Relaxed surfaces of NiMn7O16 (P2/m)

Miller indices refer to the conventional cell with roughly a = 8.8 Å, b = 5.7 Å, c = 4.4 Å, beta = 90.1°. A slab's termination, or an adsorbate's site, needn't be the most stable one. Unless it was free, the lattice is the bulk crystal's, which may come from another functional.

A (201) slab with H2O added as an adsorbate (H2Mn42Ni6O97), relaxed in r2SCAN with the first 48 atoms held:
147
Lattice="11.43 0 0 0 12.3592 0 0 0 22.9069" pbc="T T F"
O 8.569 0.001 5.936
O 2.852 6.149 5.887
O 8.572 6.14 5.915
O 5.725 6.165 5.933
O 11.41 6.165 5.934
O 2.853 12.355 5.899
O 5.728 12.338 5.968
O 11.411 12.338 5.968
O 1.426 4.232 6.946
O 4.283 4.231 6.948
O 7.142 4.235 6.944
O 9.992 4.237 6.943
O 1.452 8.071 6.94
O 4.256 8.07 6.941
O 1.452 10.41 6.893
O 4.256 10.408 6.892
O 7.167 10.41 6.912
O 9.972 10.409 6.912
O 1.426 1.885 7
O 4.282 1.886 7.001
O 7.144 1.881 7.001
O 9.99 1.882 6.998
Mn 1.438 6.18 7.019
Mn 4.266 6.185 7.02
O 7.167 8.069 6.956
O 9.973 8.068 6.962
Mn 1.448 12.299 7.037
Mn 4.264 12.291 7.039
Mn 7.112 6.179 7.06
Mn 10.02 6.181 7.059
Ni 0.003 9.242 7.082
Ni 5.707 9.242 7.08
Mn 7.124 12.297 7.085
Mn 10.018 12.293 7.085
Mn 0.003 3.062 7.192
Mn 2.857 3.064 7.217
Mn 5.698 3.062 7.194
Mn 8.57 3.064 7.223
Mn 2.852 9.244 7.199
Mn 8.569 9.243 7.223
O 2.854 6.157 8.317
O 5.742 6.156 8.31
O 8.57 6.158 8.327
O 11.407 6.155 8.31
O 2.858 12.278 8.324
O 5.734 12.278 8.328
O 8.572 12.275 8.337
O 11.406 12.28 8.328
O 0.011 3.134 8.975
O 2.854 3.109 8.992
O 5.719 3.135 8.974
O 8.569 3.112 8.993
O 2.852 9.326 8.988
O 5.711 9.313 9.012
O 8.577 9.326 9.005
O 11.424 9.312 9.025
O 1.416 1.219 10.121
O 4.298 1.218 10.118
O 7.141 1.221 10.118
O 10.002 1.222 10.109
Mn 2.853 0.013 10.198
Ni 5.73 0.013 10.201
Mn 8.572 0.012 10.197
Ni 11.414 0.015 10.202
Mn 1.399 3.091 10.231
Mn 4.305 3.083 10.228
Mn 7.113 3.091 10.212
Mn 10.024 3.085 10.207
O 1.423 4.968 10.238
O 4.286 4.968 10.234
O 7.147 4.964 10.231
O 9.995 4.963 10.23
Mn 2.861 6.192 10.203
Mn 5.727 6.189 10.202
Mn 8.578 6.191 10.202
Mn 11.42 6.191 10.206
O 1.419 7.409 10.169
O 4.291 7.41 10.167
O 7.144 7.413 10.17
O 9.998 7.414 10.18
Mn 1.381 9.29 10.192
Mn 4.304 9.297 10.162
Mn 7.114 9.288 10.181
Mn 10.043 9.293 10.22
O 1.414 11.167 10.282
O 4.295 11.165 10.285
O 7.142 11.163 10.285
O 10.003 11.164 10.295
O 2.856 3.051 11.42
O 5.711 3.069 11.386
O 8.573 3.051 11.405
O 11.427 3.069 11.387
O 5.719 9.242 11.42
O 2.863 9.25 11.392
O 8.557 9.255 11.397
O 0.011 9.234 11.453
O 2.859 0.135 12.081
O 5.735 0.119 12.079
O 8.571 0.139 12.067
O 11.406 0.14 12.079
O 2.852 6.236 12.095
O 5.741 6.225 12.097
O 8.568 6.224 12.08
O 11.41 6.231 12.103
Mn 2.849 3.139 13.214
Mn 8.571 3.138 13.19
Mn 2.86 9.319 13.153
Mn 5.695 9.32 13.196
Mn 8.557 9.315 13.156
Mn 7.119 0.087 13.323
Mn 10.011 0.088 13.301
Ni 0.003 3.142 13.329
Ni 5.707 3.14 13.328
Mn 7.111 6.205 13.346
Mn 10.02 6.21 13.348
Mn 11.423 9.347 13.312
O 1.465 10.52 13.293
O 9.95 10.522 13.285
Mn 1.457 0.083 13.355
Mn 4.266 0.092 13.368
O 7.17 4.311 13.448
O 9.973 4.318 13.446
Mn 1.439 6.214 13.396
Mn 4.265 6.199 13.389
O 9.968 8.154 13.443
O 4.284 10.501 13.375
O 7.138 10.504 13.379
O 1.445 1.971 13.543
O 4.256 1.976 13.533
O 7.167 1.974 13.51
O 9.978 1.97 13.526
O 1.451 4.317 13.468
O 4.253 4.31 13.459
O 7.136 8.147 13.463
O 1.442 8.168 13.495
O 4.285 8.152 13.464
O 5.728 0.038 14.443
O 2.854 0.017 14.507
O 8.565 0.012 14.467
O 2.856 6.228 14.527
O 5.725 6.209 14.475
O 8.569 6.24 14.493
O 11.408 6.238 14.482
O 11.412 12.299 14.47
H 11.416 10.758 15.219
O 11.342 9.754 15.267
H 0.651 9.406 15.781

A (201) slab with H2O added as an adsorbate (H2Mn42Ni6O97), relaxed in r2SCAN with the first 48 atoms held:
147
Lattice="11.43 0 0 0 12.3592 0 0 0 22.9069" pbc="T T F"
O 8.569 0.001 5.936
O 2.852 6.149 5.887
O 8.572 6.14 5.915
O 5.725 6.165 5.933
O 11.41 6.165 5.934
O 2.853 12.355 5.899
O 5.728 12.338 5.968
O 11.411 12.338 5.968
O 1.426 4.232 6.946
O 4.283 4.231 6.948
O 7.142 4.235 6.944
O 9.992 4.237 6.943
O 1.452 8.071 6.94
O 4.256 8.07 6.941
O 1.452 10.41 6.893
O 4.256 10.408 6.892
O 7.167 10.41 6.912
O 9.972 10.409 6.912
O 1.426 1.885 7
O 4.282 1.886 7.001
O 7.144 1.881 7.001
O 9.99 1.882 6.998
Mn 1.438 6.18 7.019
Mn 4.266 6.185 7.02
O 7.167 8.069 6.956
O 9.973 8.068 6.962
Mn 1.448 12.299 7.037
Mn 4.264 12.291 7.039
Mn 7.112 6.179 7.06
Mn 10.02 6.181 7.059
Ni 0.003 9.242 7.082
Ni 5.707 9.242 7.08
Mn 7.124 12.297 7.085
Mn 10.018 12.293 7.085
Mn 0.003 3.062 7.192
Mn 2.857 3.064 7.217
Mn 5.698 3.062 7.194
Mn 8.57 3.064 7.223
Mn 2.852 9.244 7.199
Mn 8.569 9.243 7.223
O 2.854 6.157 8.317
O 5.742 6.156 8.31
O 8.57 6.158 8.327
O 11.407 6.155 8.31
O 2.858 12.278 8.324
O 5.734 12.278 8.328
O 8.572 12.275 8.337
O 11.406 12.28 8.328
O 0.011 3.136 8.975
O 2.855 3.113 8.992
O 5.72 3.138 8.973
O 8.568 3.114 8.993
O 0.006 9.313 9.024
O 2.857 9.329 8.996
O 5.703 9.313 9.021
O 8.571 9.332 9
O 1.416 1.221 10.119
O 4.298 1.222 10.112
O 7.141 1.222 10.115
O 10.001 1.222 10.109
Mn 2.854 0.016 10.203
Ni 5.728 0.016 10.198
Mn 8.569 0.013 10.202
Ni 11.416 0.016 10.198
Mn 1.399 3.092 10.231
Mn 4.307 3.085 10.228
Mn 7.112 3.093 10.212
Mn 10.024 3.085 10.207
O 1.422 4.969 10.239
O 4.289 4.97 10.236
O 7.145 4.966 10.233
O 9.996 4.964 10.229
Mn 2.862 6.192 10.206
Mn 5.727 6.193 10.202
Mn 8.578 6.191 10.201
Mn 11.42 6.192 10.202
O 1.423 7.41 10.17
O 4.287 7.41 10.17
O 7.147 7.415 10.167
O 9.995 7.417 10.171
Mn 1.416 9.289 10.193
Mn 4.29 9.298 10.195
Mn 7.109 9.29 10.18
Mn 10.027 9.298 10.187
O 1.42 11.17 10.288
O 4.294 11.169 10.295
O 7.138 11.164 10.289
O 10.004 11.165 10.294
O 2.858 3.053 11.417
O 5.711 3.071 11.387
O 8.571 3.051 11.402
O 11.428 3.069 11.387
O 0.001 9.228 11.415
O 2.858 9.249 11.438
O 5.725 9.223 11.415
O 8.569 9.266 11.402
O 2.859 0.145 12.082
O 5.737 0.141 12.078
O 8.571 0.125 12.069
O 11.404 0.145 12.077
O 2.857 6.236 12.096
O 5.74 6.239 12.1
O 8.568 6.228 12.079
O 11.407 6.232 12.099
Mn 2.853 3.144 13.21
Mn 8.569 3.142 13.186
Mn 0.003 9.32 13.188
Mn 5.712 9.325 13.182
Mn 8.577 9.32 13.167
Mn 1.432 0.088 13.35
Mn 4.279 0.094 13.348
Mn 7.125 0.091 13.321
Mn 10.017 0.092 13.321
Ni 0.004 3.143 13.331
Ni 5.705 3.145 13.332
Mn 7.112 6.21 13.347
Mn 10.019 6.204 13.348
Mn 2.853 9.353 13.287
O 1.386 10.528 13.271
O 4.323 10.521 13.284
O 7.165 4.316 13.446
O 9.973 4.316 13.438
Mn 1.436 6.216 13.39
Mn 4.267 6.21 13.391
O 7.152 10.51 13.377
O 9.986 10.509 13.383
O 1.457 1.974 13.537
O 4.252 1.975 13.541
O 7.166 1.978 13.513
O 9.972 1.979 13.514
O 1.453 4.319 13.465
O 4.255 4.32 13.462
O 9.99 8.148 13.462
O 1.403 8.161 13.458
O 4.304 8.175 13.497
O 7.15 8.152 13.468
O 5.728 0.032 14.443
O 11.412 0.039 14.439
O 8.569 0.028 14.474
O 5.728 6.218 14.479
O 8.573 6.239 14.492
O 11.407 6.213 14.475
O 2.852 6.253 14.525
O 2.856 12.294 14.519
H 2.835 10.765 15.225
O 2.753 9.759 15.261
H 3.478 9.393 15.781

A (201) slab with H2O added as an adsorbate (H2Mn42Ni6O97), relaxed in r2SCAN with the first 48 atoms held:
147
Lattice="11.43 0 0 0 12.3592 0 0 0 22.9069" pbc="T T F"
O 8.569 0.001 5.936
O 2.852 6.149 5.887
O 8.572 6.14 5.915
O 5.725 6.165 5.933
O 11.41 6.165 5.934
O 2.853 12.355 5.899
O 5.728 12.338 5.968
O 11.411 12.338 5.968
O 1.426 4.232 6.946
O 4.283 4.231 6.948
O 7.142 4.235 6.944
O 9.992 4.237 6.943
O 1.452 8.071 6.94
O 4.256 8.07 6.941
O 1.452 10.41 6.893
O 4.256 10.408 6.892
O 7.167 10.41 6.912
O 9.972 10.409 6.912
O 1.426 1.885 7
O 4.282 1.886 7.001
O 7.144 1.881 7.001
O 9.99 1.882 6.998
Mn 1.438 6.18 7.019
Mn 4.266 6.185 7.02
O 7.167 8.069 6.956
O 9.973 8.068 6.962
Mn 1.448 12.299 7.037
Mn 4.264 12.291 7.039
Mn 7.112 6.179 7.06
Mn 10.02 6.181 7.059
Ni 0.003 9.242 7.082
Ni 5.707 9.242 7.08
Mn 7.124 12.297 7.085
Mn 10.018 12.293 7.085
Mn 0.003 3.062 7.192
Mn 2.857 3.064 7.217
Mn 5.698 3.062 7.194
Mn 8.57 3.064 7.223
Mn 2.852 9.244 7.199
Mn 8.569 9.243 7.223
O 2.854 6.157 8.317
O 5.742 6.156 8.31
O 8.57 6.158 8.327
O 11.407 6.155 8.31
O 2.858 12.278 8.324
O 5.734 12.278 8.328
O 8.572 12.275 8.337
O 11.406 12.28 8.328
O 0.019 3.137 8.972
O 2.854 3.111 8.994
O 5.712 3.139 8.969
O 8.568 3.119 8.985
O 2.857 9.333 8.993
O 5.711 9.316 9.024
O 8.571 9.332 9.009
O 11.427 9.316 9.025
O 1.417 1.214 10.126
O 4.296 1.215 10.117
O 7.141 1.22 10.112
O 10.001 1.22 10.107
Mn 2.855 0.013 10.205
Ni 5.729 0.013 10.201
Mn 8.569 0.013 10.201
Ni 11.414 0.012 10.201
Mn 4.286 3.08 10.248
Mn 7.109 3.09 10.194
Mn 10.026 3.083 10.19
O 1.425 4.974 10.249
O 4.285 4.975 10.244
O 7.144 4.97 10.237
O 9.998 4.968 10.234
Mn 2.862 6.199 10.203
Mn 5.725 6.195 10.197
Mn 8.578 6.194 10.2
Mn 11.422 6.195 10.196
O 1.42 7.418 10.159
O 4.29 7.419 10.163
O 7.146 7.419 10.166
O 9.995 7.421 10.17
Mn 1.399 9.295 10.179
Mn 4.306 9.303 10.181
Mn 7.112 9.292 10.198
Mn 10.023 9.3 10.202
Mn 1.419 3.087 10.251
O 1.415 11.166 10.282
O 4.299 11.165 10.289
O 7.14 11.163 10.288
O 10 11.162 10.292
O 2.86 3.026 11.439
O 8.572 3.046 11.386
O 5.718 3.054 11.368
O 11.419 3.055 11.367
O 0.012 9.244 11.439
O 5.719 9.239 11.441
O 2.854 9.269 11.42
O 8.568 9.264 11.42
O 2.861 0.113 12.085
O 5.735 0.117 12.08
O 8.571 0.118 12.067
O 11.403 0.105 12.078
O 8.57 6.248 12.081
O 2.855 6.283 12.089
O 5.747 6.272 12.096
O 11.4 6.278 12.096
Mn 8.571 3.139 13.166
Mn 0.006 9.326 13.221
Mn 2.858 9.326 13.194
Mn 5.694 9.325 13.218
Mn 8.57 9.32 13.188
Mn 7.124 0.091 13.32
Mn 10.017 0.092 13.32
Ni 5.721 3.146 13.287
Ni 11.419 3.145 13.292
Mn 2.843 3.169 13.322
O 1.408 4.339 13.267
O 4.298 4.336 13.282
Mn 7.117 6.212 13.347
Mn 10.016 6.208 13.348
Mn 1.444 0.103 13.366
Mn 4.266 0.109 13.369
O 7.173 4.32 13.413
O 9.968 4.322 13.408
Mn 1.423 6.206 13.367
Mn 4.281 6.198 13.364
O 1.429 10.506 13.405
O 4.281 10.507 13.4
O 7.141 10.504 13.396
O 9.991 10.503 13.4
O 1.424 1.982 13.484
O 4.28 1.994 13.544
O 7.17 1.978 13.505
O 9.972 1.978 13.505
O 1.431 8.155 13.495
O 4.278 8.154 13.501
O 7.141 8.154 13.489
O 9.993 8.152 13.489
O 5.731 0.042 14.444
O 11.409 0.041 14.439
O 8.57 0.017 14.468
O 2.853 0.058 14.508
O 2.853 6.117 14.533
O 5.724 6.193 14.476
O 8.572 6.243 14.493
O 11.412 6.198 14.472
H 2.837 4.584 15.24
O 2.765 3.579 15.287
H 3.538 3.237 15.753

A (201) slab with H2O added as an adsorbate (H2Mn42Ni6O97), relaxed in r2SCAN with the first 48 atoms held:
147
Lattice="11.43 0 0 0 12.3592 0 0 0 22.9069" pbc="T T F"
O 8.569 0.001 5.936
O 2.852 6.149 5.887
O 8.572 6.14 5.915
O 5.725 6.165 5.933
O 11.41 6.165 5.934
O 2.853 12.355 5.899
O 5.728 12.338 5.968
O 11.411 12.338 5.968
O 1.426 4.232 6.946
O 4.283 4.231 6.948
O 7.142 4.235 6.944
O 9.992 4.237 6.943
O 1.452 8.071 6.94
O 4.256 8.07 6.941
O 1.452 10.41 6.893
O 4.256 10.408 6.892
O 7.167 10.41 6.912
O 9.972 10.409 6.912
O 1.426 1.885 7
O 4.282 1.886 7.001
O 7.144 1.881 7.001
O 9.99 1.882 6.998
Mn 1.438 6.18 7.019
Mn 4.266 6.185 7.02
O 7.167 8.069 6.956
O 9.973 8.068 6.962
Mn 1.448 12.299 7.037
Mn 4.264 12.291 7.039
Mn 7.112 6.179 7.06
Mn 10.02 6.181 7.059
Ni 0.003 9.242 7.082
Ni 5.707 9.242 7.08
Mn 7.124 12.297 7.085
Mn 10.018 12.293 7.085
Mn 0.003 3.062 7.192
Mn 2.857 3.064 7.217
Mn 5.698 3.062 7.194
Mn 8.57 3.064 7.223
Mn 2.852 9.244 7.199
Mn 8.569 9.243 7.223
O 2.854 6.157 8.317
O 5.742 6.156 8.31
O 8.57 6.158 8.327
O 11.407 6.155 8.31
O 2.858 12.278 8.324
O 5.734 12.278 8.328
O 8.572 12.275 8.337
O 11.406 12.28 8.328
O 0.01 3.117 8.975
O 2.854 3.093 8.991
O 5.72 3.119 8.973
O 8.568 3.099 8.993
O 0.002 9.289 9.024
O 2.858 9.306 8.991
O 5.705 9.289 9.021
O 8.57 9.306 9
O 1.415 1.207 10.138
O 4.298 1.208 10.132
O 7.141 1.21 10.132
O 10.001 1.21 10.126
Ni 5.729 0 10.201
Ni 11.414 0 10.201
Mn 1.398 3.074 10.23
Mn 4.307 3.066 10.227
Mn 7.112 3.078 10.212
Mn 10.023 3.071 10.207
O 1.421 4.954 10.223
O 4.289 4.954 10.221
O 7.142 4.954 10.22
O 9.997 4.953 10.218
Mn 2.862 6.174 10.21
Mn 5.721 6.178 10.179
Mn 8.577 6.178 10.199
Mn 11.425 6.178 10.18
O 1.426 7.391 10.194
O 4.284 7.39 10.198
O 7.14 7.397 10.19
O 10 7.397 10.195
Mn 1.43 9.282 10.206
Mn 4.275 9.29 10.21
Mn 7.101 9.28 10.18
Mn 10.032 9.287 10.186
Mn 2.854 12.358 10.208
Mn 8.569 12.357 10.203
O 1.419 11.16 10.271
O 4.293 11.159 10.277
O 7.139 11.151 10.269
O 10.003 11.151 10.274
O 2.857 3.047 11.414
O 8.571 3.05 11.401
O 5.711 3.065 11.388
O 11.427 3.064 11.387
O 0.003 9.243 11.418
O 5.722 9.243 11.42
O 2.855 9.275 11.422
O 8.568 9.262 11.402
O 2.857 0.093 12.086
O 5.735 0.088 12.079
O 8.571 0.087 12.068
O 11.405 0.092 12.079
O 2.855 6.176 12.116
O 5.74 6.179 12.109
O 8.568 6.191 12.087
O 11.407 6.179 12.108
Mn 2.852 3.117 13.206
Mn 8.569 3.109 13.185
Mn 0.006 9.298 13.192
Mn 5.7 9.295 13.192
Mn 8.571 9.295 13.166
Mn 7.124 0.057 13.322
Mn 10.018 0.061 13.32
Ni 0.002 3.119 13.332
Ni 5.708 3.118 13.334
Mn 1.369 6.19 13.347
Mn 4.337 6.182 13.343
Mn 1.441 0.053 13.367
Mn 4.27 0.059 13.362
Mn 7.13 6.183 13.359
Mn 10.003 6.18 13.357
O 1.377 8.093 13.388
O 4.33 8.094 13.398
O 9.982 8.114 13.45
Mn 2.856 9.298 13.407
O 1.383 10.483 13.369
O 4.319 10.477 13.378
O 7.151 10.478 13.4
O 9.987 10.478 13.397
O 7.166 1.95 13.498
O 1.457 1.955 13.52
O 4.251 1.955 13.522
O 9.973 1.952 13.498
O 1.447 4.304 13.463
O 4.261 4.304 13.462
O 7.169 4.287 13.46
O 9.97 4.288 13.452
O 7.154 8.115 13.45
O 5.731 0.031 14.441
O 11.407 0.036 14.442
O 8.57 0.007 14.472
O 5.737 6.19 14.484
O 8.571 6.199 14.509
O 11.397 6.186 14.483
O 2.854 12.325 14.509
O 2.854 6.242 14.611
H 2.858 7.055 15.146
O 2.835 9.244 15.211
H 2.88 10.154 15.542

A (201) slab with NH3 added as an adsorbate (H3Mn42NNi6O96, net moment 2 μB), relaxed in r2SCAN with the first 48 atoms held:
148
Lattice="11.43 0 0 0 12.3592 0 0 0 22.9069" pbc="T T F"
O 8.569 0.001 5.936
O 2.852 6.149 5.887
O 8.572 6.14 5.915
O 5.725 6.165 5.933
O 11.41 6.165 5.934
O 2.853 12.355 5.899
O 5.728 12.338 5.968
O 11.411 12.338 5.968
O 1.426 4.232 6.946
O 4.283 4.231 6.948
O 7.142 4.235 6.944
O 9.992 4.237 6.943
O 1.452 8.071 6.94
O 4.256 8.07 6.941
O 1.452 10.41 6.893
O 4.256 10.408 6.892
O 7.167 10.41 6.912
O 9.972 10.409 6.912
O 1.426 1.885 7
O 4.282 1.886 7.001
O 7.144 1.881 7.001
O 9.99 1.882 6.998
Mn 1.438 6.18 7.019
Mn 4.266 6.185 7.02
O 7.167 8.069 6.956
O 9.973 8.068 6.962
Mn 1.448 12.299 7.037
Mn 4.264 12.291 7.039
Mn 7.112 6.179 7.06
Mn 10.02 6.181 7.059
Ni 0.003 9.242 7.082
Ni 5.707 9.242 7.08
Mn 7.124 12.297 7.085
Mn 10.018 12.293 7.085
Mn 0.003 3.062 7.192
Mn 2.857 3.064 7.217
Mn 5.698 3.062 7.194
Mn 8.57 3.064 7.223
Mn 2.852 9.244 7.199
Mn 8.569 9.243 7.223
O 2.854 6.157 8.317
O 5.742 6.156 8.31
O 8.57 6.158 8.327
O 11.407 6.155 8.31
O 2.858 12.278 8.324
O 5.734 12.278 8.328
O 8.572 12.275 8.337
O 11.406 12.28 8.328
O 0.008 3.088 8.976
O 2.854 3.073 8.99
O 5.722 3.09 8.973
O 8.568 3.067 8.994
O 0.002 9.266 9.023
O 2.858 9.277 8.992
O 5.705 9.266 9.021
O 8.571 9.285 9.001
O 1.422 1.19 10.158
O 4.292 1.19 10.151
O 7.136 1.189 10.166
O 10.006 1.189 10.16
Mn 1.397 3.062 10.228
Mn 4.308 3.055 10.224
Mn 7.114 3.059 10.215
Mn 10.021 3.052 10.211
O 1.421 4.937 10.2
O 4.29 4.937 10.197
O 7.147 4.935 10.2
O 9.995 4.933 10.196
Mn 2.862 6.156 10.2
Mn 5.727 6.158 10.196
Mn 8.578 6.159 10.202
Mn 11.42 6.158 10.196
O 1.424 7.377 10.211
O 4.286 7.377 10.216
O 7.143 7.383 10.212
O 9.998 7.385 10.217
Mn 1.422 9.262 10.191
Mn 4.284 9.269 10.196
Mn 7.107 9.267 10.183
Mn 10.026 9.273 10.187
O 1.424 11.138 10.235
O 4.289 11.137 10.244
Ni -0.001 12.338 10.199
Mn 2.854 12.339 10.208
Ni 5.714 12.339 10.198
Mn 8.569 12.341 10.213
O 7.136 11.136 10.254
O 10.006 11.135 10.26
O 2.858 3.047 11.409
O 8.571 3.042 11.408
O 5.71 3.063 11.386
O 11.428 3.061 11.386
O 0.006 9.261 11.413
O 2.854 9.282 11.426
O 5.724 9.257 11.414
O 8.568 9.263 11.408
O -0.001 0.023 12.079
O 2.856 0.018 12.101
O 5.71 0.022 12.077
O 8.571 0.037 12.088
O 2.855 6.122 12.093
O 5.74 6.119 12.104
O 8.57 6.136 12.087
O 11.407 6.116 12.104
Mn 2.853 3.068 13.2
Mn 8.568 3.07 13.198
Mn 5.724 9.263 13.182
Mn 8.575 9.266 13.175
Mn 11.415 9.264 13.179
Mn 1.367 0.011 13.316
Mn 4.341 0.013 13.311
Ni 0 3.078 13.33
Ni 5.71 3.079 13.331
O 1.372 8.052 13.33
O 4.335 8.058 13.328
Mn 2.859 9.201 13.313
Mn 7.167 0.02 13.374
Mn 9.974 0.026 13.372
Mn 1.424 6.145 13.375
Mn 4.278 6.139 13.373
Mn 7.116 6.135 13.352
Mn 10.017 6.13 13.353
O 7.149 8.078 13.424
O 9.99 8.076 13.424
O 4.306 10.418 13.45
O 7.15 10.435 13.426
O 9.989 10.434 13.424
O 1.442 1.893 13.469
O 4.267 1.893 13.47
O 7.164 1.92 13.492
O 9.974 1.921 13.492
O 1.46 4.245 13.5
O 4.248 4.247 13.498
O 7.163 4.25 13.485
O 9.975 4.25 13.478
O 1.401 10.419 13.46
O 5.717 6.175 14.481
O 8.572 6.189 14.497
O 11.417 6.168 14.482
O 2.852 6.266 14.523
O 5.718 12.342 14.459
O 8.568 12.343 14.514
O 11.419 12.35 14.46
O 2.853 0 14.593
N 2.86 8.822 15.248
H 2.853 11.573 15.153
H 2.021 8.511 15.726
H 3.69 8.452 15.702

A (201) slab with NH3 added as an adsorbate (H3Mn42NNi6O96), relaxed in r2SCAN with the first 48 atoms held:
148
Lattice="11.43 0 0 0 12.3592 0 0 0 22.9069" pbc="T T F"
O 8.569 0.001 5.936
O 2.852 6.149 5.887
O 8.572 6.14 5.915
O 5.725 6.165 5.933
O 11.41 6.165 5.934
O 2.853 12.355 5.899
O 5.728 12.338 5.968
O 11.411 12.338 5.968
O 1.426 4.232 6.946
O 4.283 4.231 6.948
O 7.142 4.235 6.944
O 9.992 4.237 6.943
O 1.452 8.071 6.94
O 4.256 8.07 6.941
O 1.452 10.41 6.893
O 4.256 10.408 6.892
O 7.167 10.41 6.912
O 9.972 10.409 6.912
O 1.426 1.885 7
O 4.282 1.886 7.001
O 7.144 1.881 7.001
O 9.99 1.882 6.998
Mn 1.438 6.18 7.019
Mn 4.266 6.185 7.02
O 7.167 8.069 6.956
O 9.973 8.068 6.962
Mn 1.448 12.299 7.037
Mn 4.264 12.291 7.039
Mn 7.112 6.179 7.06
Mn 10.02 6.181 7.059
Ni 0.003 9.242 7.082
Ni 5.707 9.242 7.08
Mn 7.124 12.297 7.085
Mn 10.018 12.293 7.085
Mn 0.003 3.062 7.192
Mn 2.857 3.064 7.217
Mn 5.698 3.062 7.194
Mn 8.57 3.064 7.223
Mn 2.852 9.244 7.199
Mn 8.569 9.243 7.223
O 2.854 6.157 8.317
O 5.742 6.156 8.31
O 8.57 6.158 8.327
O 11.407 6.155 8.31
O 2.858 12.278 8.324
O 5.734 12.278 8.328
O 8.572 12.275 8.337
O 11.406 12.28 8.328
O 0.011 3.121 8.976
O 2.855 3.099 8.991
O 5.72 3.124 8.973
O 8.568 3.101 8.993
O 0.005 9.299 9.023
O 2.858 9.316 8.995
O 5.703 9.298 9.022
O 8.57 9.317 8.999
O 1.416 1.21 10.137
O 4.298 1.211 10.129
O 7.14 1.213 10.128
O 10.001 1.212 10.123
Mn 2.855 0.003 10.206
Ni 5.728 0.005 10.201
Mn 8.569 0.003 10.201
Ni 11.415 0.004 10.201
Mn 1.4 3.082 10.23
Mn 4.307 3.075 10.227
Mn 7.111 3.083 10.211
Mn 10.023 3.076 10.207
O 1.421 4.96 10.231
O 4.289 4.959 10.228
O 7.145 4.957 10.224
O 9.997 4.955 10.222
Mn 2.862 6.182 10.206
Mn 5.726 6.183 10.201
Mn 8.578 6.182 10.201
Mn 11.422 6.183 10.201
O 1.424 7.401 10.181
O 4.286 7.4 10.185
O 7.146 7.405 10.179
O 9.996 7.407 10.182
Mn 1.422 9.282 10.193
Mn 4.284 9.29 10.199
Mn 7.107 9.282 10.179
Mn 10.028 9.288 10.183
O 1.419 11.161 10.276
O 4.294 11.16 10.284
O 7.139 11.155 10.275
O 10.003 11.154 10.279
O 2.86 3.049 11.416
O 8.57 3.048 11.401
O 5.71 3.064 11.387
O 11.428 3.064 11.385
O 0.004 9.238 11.413
O 5.724 9.235 11.415
O 2.854 9.265 11.433
O 8.569 9.264 11.402
O 2.857 0.103 12.09
O 5.736 0.102 12.082
O 8.572 0.102 12.071
O 11.406 0.101 12.082
O 2.854 6.21 12.097
O 5.741 6.208 12.101
O 8.57 6.205 12.082
O 11.407 6.211 12.102
Mn 2.854 3.124 13.209
Mn 8.569 3.124 13.184
Mn 5.715 9.306 13.179
Mn 8.575 9.305 13.165
Mn 11.426 9.305 13.181
Mn 7.125 0.073 13.323
Mn 10.018 0.076 13.321
Ni 0.005 3.127 13.328
Ni 5.705 3.126 13.331
Mn 7.115 6.19 13.348
Mn 10.018 6.185 13.348
Mn 2.86 9.311 13.324
Mn 1.441 0.069 13.368
Mn 4.271 0.075 13.363
O 9.973 4.299 13.442
Mn 1.432 6.193 13.389
Mn 4.271 6.186 13.385
O 1.39 10.493 13.372
O 4.318 10.489 13.364
O 7.152 10.491 13.388
O 9.986 10.491 13.394
O 1.455 1.958 13.526
O 4.255 1.958 13.532
O 7.167 1.961 13.506
O 9.973 1.962 13.504
O 1.454 4.3 13.47
O 4.254 4.301 13.471
O 7.166 4.298 13.453
O 1.392 8.134 13.46
O 4.317 8.137 13.452
O 7.15 8.132 13.458
O 9.989 8.13 13.457
O 5.731 0.023 14.448
O 11.409 0.032 14.449
O 8.57 0.011 14.474
O 5.727 6.201 14.483
O 8.572 6.224 14.494
O 11.407 6.194 14.484
O 2.853 6.252 14.527
O 2.856 12.329 14.52
N 2.863 9.46 15.348
H 2.863 10.465 15.544
H 2.044 9.012 15.745
H 3.687 9.013 15.735
